Relaxed surfaces of BaCu (P63/mmc)

Miller indices refer to the conventional cell with roughly a = 4.4 Å, c = 16.9 Å. A slab's termination, or an adsorbate's site, needn't be the most stable one. Unless it was free, the lattice is the bulk crystal's, which may come from another functional.

A (0001) slab (4 Ba and 4 Cu atoms), relaxed in RPBE:
8
Lattice="4.4441 0 0 -2.222 3.8487 0 0 0 28.0617" pbc="T T F"
Ba 0 2.566 7.626
Cu 0 0 9.727
Cu 2.222 1.283 9.729
Ba 0 2.566 11.91
Ba 2.222 1.283 16.152
Cu 0 0 18.335
Cu 0 2.566 18.332
Ba 2.222 1.283 20.436

A (0001) slab with H added as an adsorbate (12 Ba, 12 Cu and 1 H atoms), relaxed in RPBE with the first 12 atoms held:
25
Lattice="0 7.6973 0 -6.6661 3.8487 0 0 0 28.0617" pbc="T T F"
Ba -4.444 2.566 6.376
Ba 0 2.566 6.376
Ba -2.222 6.414 6.376
Cu 0 0 8.477
Cu -2.222 1.283 8.479
Cu -2.222 3.849 8.477
Cu -4.444 5.132 8.479
Cu 0 5.132 8.479
Cu -4.444 7.697 8.477
Ba -4.444 2.566 10.66
Ba 0 2.566 10.66
Ba -2.222 6.414 10.66
Ba -4.498 5.115 14.914
Ba -0.065 5.094 14.913
Ba -2.264 8.942 14.914
Cu -4.5 10.231 16.949
Cu -0.056 2.533 17.103
Cu -2.266 3.823 17.061
Cu -2.279 6.382 17.103
Cu -4.501 7.651 17.059
Cu -0.069 7.672 17.059
Ba -4.503 4.945 19.212
Ba -6.59 9.024 19.212
Ba -2.413 9.022 19.212
H -4.499 10.232 20.386

A (0001) slab with H added as an adsorbate (12 Ba, 12 Cu and 1 H atoms), relaxed in RPBE with the first 12 atoms held:
25
Lattice="0 7.6973 0 -6.6661 3.8487 0 0 0 28.0617" pbc="T T F"
Ba -4.444 2.566 6.376
Ba 0 2.566 6.376
Ba -2.222 6.414 6.376
Cu 0 0 8.477
Cu -2.222 1.283 8.479
Cu -2.222 3.849 8.477
Cu -4.444 5.132 8.479
Cu 0 5.132 8.479
Cu -4.444 7.697 8.477
Ba -4.444 2.566 10.66
Ba 0 2.566 10.66
Ba -2.222 6.414 10.66
Ba -2.254 1.302 14.924
Ba -4.444 5.094 14.924
Ba -6.634 8.999 14.924
Cu -0.019 0.011 17.042
Cu 0 2.566 17.029
Cu -2.203 3.86 17.042
Cu -2.222 6.414 17.029
Cu -4.444 7.676 17.042
Cu -4.444 2.566 17.265
H -4.444 2.566 19.09
Ba -2.224 1.284 19.176
Ba -4.444 5.13 19.176
Ba -6.664 8.981 19.176

A (0001) slab with CH3 added as an adsorbate (12 Ba, 1 C, 12 Cu and 3 H atoms), relaxed in RPBE with the first 12 atoms held:
28
Lattice="0 7.6973 0 -6.6661 3.8487 0 0 0 28.0617" pbc="T T F"
Ba -4.444 2.566 6.376
Ba 0 2.566 6.376
Ba -2.222 6.414 6.376
Cu 0 0 8.477
Cu -2.222 1.283 8.479
Cu -2.222 3.849 8.477
Cu -4.444 5.132 8.479
Cu 0 5.132 8.479
Cu -4.444 7.697 8.477
Ba -4.444 2.566 10.66
Ba 0 2.566 10.66
Ba -2.222 6.414 10.66
Ba -4.461 5.127 14.925
Ba -6.657 8.976 14.925
Ba -2.226 8.954 14.925
Cu -2.226 3.837 16.968
Cu -6.654 6.393 17.08
Cu -2.225 6.422 17.079
Cu -4.448 7.684 17.131
Cu -0.004 7.686 17.131
Cu -4.464 10.241 17.079
Ba -2.229 1.434 19.225
Ba -4.305 5.037 19.225
Ba -0.148 5.04 19.225
C -2.221 3.835 21.118
H -3.093 3.33 21.597
H -1.342 3.328 21.582
H -2.216 4.844 21.593

A (0001) slab (12 Ba and 12 Cu atoms), relaxed in RPBE with the first 12 atoms held:
24
Lattice="0 7.6973 0 -6.6661 3.8487 0 0 0 28.0617" pbc="T T F"
Ba -4.444 2.566 6.376
Ba 0 2.566 6.376
Ba -2.222 6.414 6.376
Cu 0 0 8.477
Cu -2.222 1.283 8.479
Cu -2.222 3.849 8.477
Cu -4.444 5.132 8.479
Cu 0 5.132 8.479
Cu -4.444 7.697 8.477
Ba -4.444 2.566 10.66
Ba 0 2.566 10.66
Ba -2.222 6.414 10.66
Ba -4.447 5.123 14.905
Ba -0.003 5.123 14.905
Ba -2.225 8.972 14.905
Cu -0.003 2.557 17.072
Cu -2.225 3.84 17.073
Cu -2.225 6.406 17.072
Cu -4.447 7.689 17.074
Cu -0.003 7.689 17.074
Cu -4.447 10.254 17.072
Ba -4.448 5.123 19.162
Ba -0.003 5.123 19.162
Ba -2.225 8.971 19.162

A (0001) slab with O added as an adsorbate (12 Ba, 12 Cu and 1 O atoms), relaxed in RPBE with the first 12 atoms held:
25
Lattice="0 7.6973 0 -6.6661 3.8487 0 0 0 28.0617" pbc="T T F"
Ba -4.444 2.566 6.376
Ba 0 2.566 6.376
Ba -2.222 6.414 6.376
Cu 0 0 8.477
Cu -2.222 1.283 8.479
Cu -2.222 3.849 8.477
Cu -4.444 5.132 8.479
Cu 0 5.132 8.479
Cu -4.444 7.697 8.477
Ba -4.444 2.566 10.66
Ba 0 2.566 10.66
Ba -2.222 6.414 10.66
Ba -2.211 1.277 14.941
Ba -4.444 5.144 14.941
Ba -0.011 5.125 14.941
Cu -4.444 2.566 16.91
Cu -0.023 0.013 17.049
Cu -2.199 3.862 17.049
Cu -4.444 7.67 17.049
Cu 0 2.566 17.115
Cu -2.222 6.414 17.115
Ba -2.435 1.406 19.341
Ba -4.444 4.886 19.341
Ba -6.454 9.103 19.341
O -4.444 2.566 20.047

A (0001) slab with O2H added as an adsorbate (12 Ba, 12 Cu, 1 H and 2 O atoms), relaxed in RPBE with the first 12 atoms held:
27
Lattice="0 7.6973 0 -6.6661 3.8487 0 0 0 28.0617" pbc="T T F"
Ba -4.444 2.566 6.376
Ba 0 2.566 6.376
Ba -2.222 6.414 6.376
Cu 0 0 8.477
Cu -2.222 1.283 8.479
Cu -2.222 3.849 8.477
Cu -4.444 5.132 8.479
Cu 0 5.132 8.479
Cu -4.444 7.697 8.477
Ba -4.444 2.566 10.66
Ba 0 2.566 10.66
Ba -2.222 6.414 10.66
Ba -4.439 5.112 14.982
Ba -6.657 8.986 14.98
Ba -2.237 8.977 14.981
Cu 0 2.56 16.969
Cu -6.63 3.843 17.047
Cu -2.24 3.813 17.047
Cu -2.222 6.409 16.954
Cu -4.461 7.722 17.047
Cu -4.444 10.257 17.211
Ba -0.276 5.057 19.465
Ba -4.364 5.389 19.466
Ba -2.033 8.764 19.466
O -2.225 6.403 20.086
O -0.003 2.555 20.632
H -0.001 2.559 21.605

A (0001) slab with Cl added as an adsorbate (12 Ba, 1 Cl and 12 Cu atoms), relaxed in RPBE with the first 12 atoms held:
25
Lattice="0 7.6973 0 -6.6661 3.8487 0 0 0 28.0617" pbc="T T F"
Ba -4.444 2.566 6.376
Ba 0 2.566 6.376
Ba -2.222 6.414 6.376
Cu 0 0 8.477
Cu -2.222 1.283 8.479
Cu -2.222 3.849 8.477
Cu -4.444 5.132 8.479
Cu 0 5.132 8.479
Cu -4.444 7.697 8.477
Ba -4.444 2.566 10.66
Ba 0 2.566 10.66
Ba -2.222 6.414 10.66
Ba -2.213 1.278 14.912
Ba -4.444 5.142 14.912
Ba -0.009 5.126 14.912
Cu -4.444 2.566 16.993
Cu -0.004 0.002 17.075
Cu 0 2.566 17.103
Cu -2.218 3.851 17.075
Cu -2.222 6.414 17.103
Cu -4.444 7.692 17.075
Ba -2.302 1.329 19.199
Ba -4.444 5.039 19.199
Ba -6.586 9.026 19.199
Cl -4.444 2.566 21.207

A (0001) slab with Cl added as an adsorbate (12 Ba, 1 Cl and 12 Cu atoms), relaxed in RPBE with the first 12 atoms held:
25
Lattice="0 7.6973 0 -6.6661 3.8487 0 0 0 28.0617" pbc="T T F"
Ba -4.444 2.566 6.376
Ba 0 2.566 6.376
Ba -2.222 6.414 6.376
Cu 0 0 8.477
Cu -2.222 1.283 8.479
Cu -2.222 3.849 8.477
Cu -4.444 5.132 8.479
Cu 0 5.132 8.479
Cu -4.444 7.697 8.477
Ba -4.444 2.566 10.66
Ba 0 2.566 10.66
Ba -2.222 6.414 10.66
Ba -2.222 1.283 14.919
Ba -4.438 5.14 14.917
Ba -0.004 5.122 14.917
Cu -0.004 0.002 17.047
Cu -4.439 2.563 17.047
Cu -0.002 2.56 17.095
Cu -2.226 3.844 17.097
Cu -2.218 6.419 17.095
Cu -4.442 7.703 17.097
Ba -2.222 1.283 19.179
Ba -4.48 5.07 19.211
Ba -6.631 9.042 19.211
Cl -5.558 3.209 21.394

A (0001) slab with CO added as an adsorbate (12 Ba, 1 C, 12 Cu and 1 O atoms), relaxed in RPBE with the first 12 atoms held:
26
Lattice="0 7.6973 0 -6.6661 3.8487 0 0 0 28.0617" pbc="T T F"
Ba -4.444 2.566 6.376
Ba 0 2.566 6.376
Ba -2.222 6.414 6.376
Cu 0 0 8.477
Cu -2.222 1.283 8.479
Cu -2.222 3.849 8.477
Cu -4.444 5.132 8.479
Cu 0 5.132 8.479
Cu -4.444 7.697 8.477
Ba -4.444 2.566 10.66
Ba 0 2.566 10.66
Ba -2.222 6.414 10.66
Ba -2.214 1.284 14.93
Ba -4.439 5.138 14.93
Ba -6.655 8.987 14.934
Cu -0.009 0.005 17.065
Cu -4.444 2.566 17.064
Cu -0.003 2.568 17.085
Cu -2.218 3.851 17.066
Cu -2.221 6.41 17.085
Cu -4.444 7.687 17.065
Ba -4.45 5.07 19.215
Ba -6.607 9.014 19.248
Ba -2.278 9.006 19.215
C -4.599 10.174 20.818
O -3.645 3.027 21.332

A (0001) slab with CO added as an adsorbate (12 Ba, 1 C, 12 Cu and 1 O atoms), relaxed in RPBE with the first 12 atoms held:
26
Lattice="0 7.6973 0 -6.6661 3.8487 0 0 0 28.0617" pbc="T T F"
Ba -4.444 2.566 6.376
Ba 0 2.566 6.376
Ba -2.222 6.414 6.376
Cu 0 0 8.477
Cu -2.222 1.283 8.479
Cu -2.222 3.849 8.477
Cu -4.444 5.132 8.479
Cu 0 5.132 8.479
Cu -4.444 7.697 8.477
Ba -4.444 2.566 10.66
Ba 0 2.566 10.66
Ba -2.222 6.414 10.66
Ba -2.211 1.276 14.938
Ba -4.444 5.145 14.938
Ba -0.011 5.125 14.938
Cu -4.444 2.566 17.006
Cu -0.008 0.005 17.094
Cu 0 2.566 17.119
Cu -2.214 3.853 17.094
Cu -2.222 6.414 17.119
Cu -4.444 7.688 17.094
Ba -2.301 1.328 19.195
Ba -4.444 5.04 19.195
Ba -6.587 9.026 19.195
C -4.444 2.566 21.275
O -4.444 2.566 22.454

A (0001) slab with CO added as an adsorbate (12 Ba, 1 C, 12 Cu and 1 O atoms), relaxed in RPBE with the first 12 atoms held:
26
Lattice="0 7.6973 0 -6.6661 3.8487 0 0 0 28.0617" pbc="T T F"
Ba -4.444 2.566 6.376
Ba 0 2.566 6.376
Ba -2.222 6.414 6.376
Cu 0 0 8.477
Cu -2.222 1.283 8.479
Cu -2.222 3.849 8.477
Cu -4.444 5.132 8.479
Cu 0 5.132 8.479
Cu -4.444 7.697 8.477
Ba -4.444 2.566 10.66
Ba 0 2.566 10.66
Ba -2.222 6.414 10.66
Ba -2.226 1.285 14.914
Ba -4.446 5.138 14.931
Ba -0.007 5.129 14.931
Cu -0.014 0.008 17.044
Cu -4.439 2.563 17.042
Cu -0.003 2.576 17.091
Cu -2.22 3.856 17.093
Cu -2.233 6.412 17.091
Cu -4.449 7.692 17.093
Ba -2.227 1.286 19.181
Ba -4.496 5.05 19.185
Ba -6.621 9.066 19.185
C -5.538 3.198 21.416
O -5.533 3.194 22.589

A (0001) slab with CO added as an adsorbate (12 Ba, 1 C, 12 Cu and 1 O atoms), relaxed in RPBE with the first 12 atoms held:
26
Lattice="0 7.6973 0 -6.6661 3.8487 0 0 0 28.0617" pbc="T T F"
Ba -4.444 2.566 6.376
Ba 0 2.566 6.376
Ba -2.222 6.414 6.376
Cu 0 0 8.477
Cu -2.222 1.283 8.479
Cu -2.222 3.849 8.477
Cu -4.444 5.132 8.479
Cu 0 5.132 8.479
Cu -4.444 7.697 8.477
Ba -4.444 2.566 10.66
Ba 0 2.566 10.66
Ba -2.222 6.414 10.66
Ba -2.222 1.283 14.904
Ba -4.444 5.132 14.912
Ba 0 5.132 14.904
Cu -0.006 2.569 17.069
Cu -2.216 3.845 17.071
Cu -2.216 6.418 17.069
Cu -4.444 7.704 17.071
Cu -0.006 7.694 17.071
Cu -4.444 10.256 17.069
Ba -2.222 1.283 19.163
Ba -4.444 5.132 19.158
Ba 0 5.132 19.163
C -4.444 5.132 22.234
O -4.444 5.132 23.389
